Relaxed crystal structures

Ba3Sc4O9 (R-3c), relaxed in r2SCAN:
{"group": "R-3c", "cell": {"a": 5.798, "c": 47.505}, "sites": [["Ba", "6a", 0, 0, 0.25], ["Ba", "12c", 0, 0, 0.0392], ["Sc", "12c", 0, 0, 0.1089], ["Sc", "12c", 0, 0, 0.1712], ["O", "18e", 0.4775, 0, 0.25], ["O", "36f", 0.0117, 0.4708, 0.028]]}
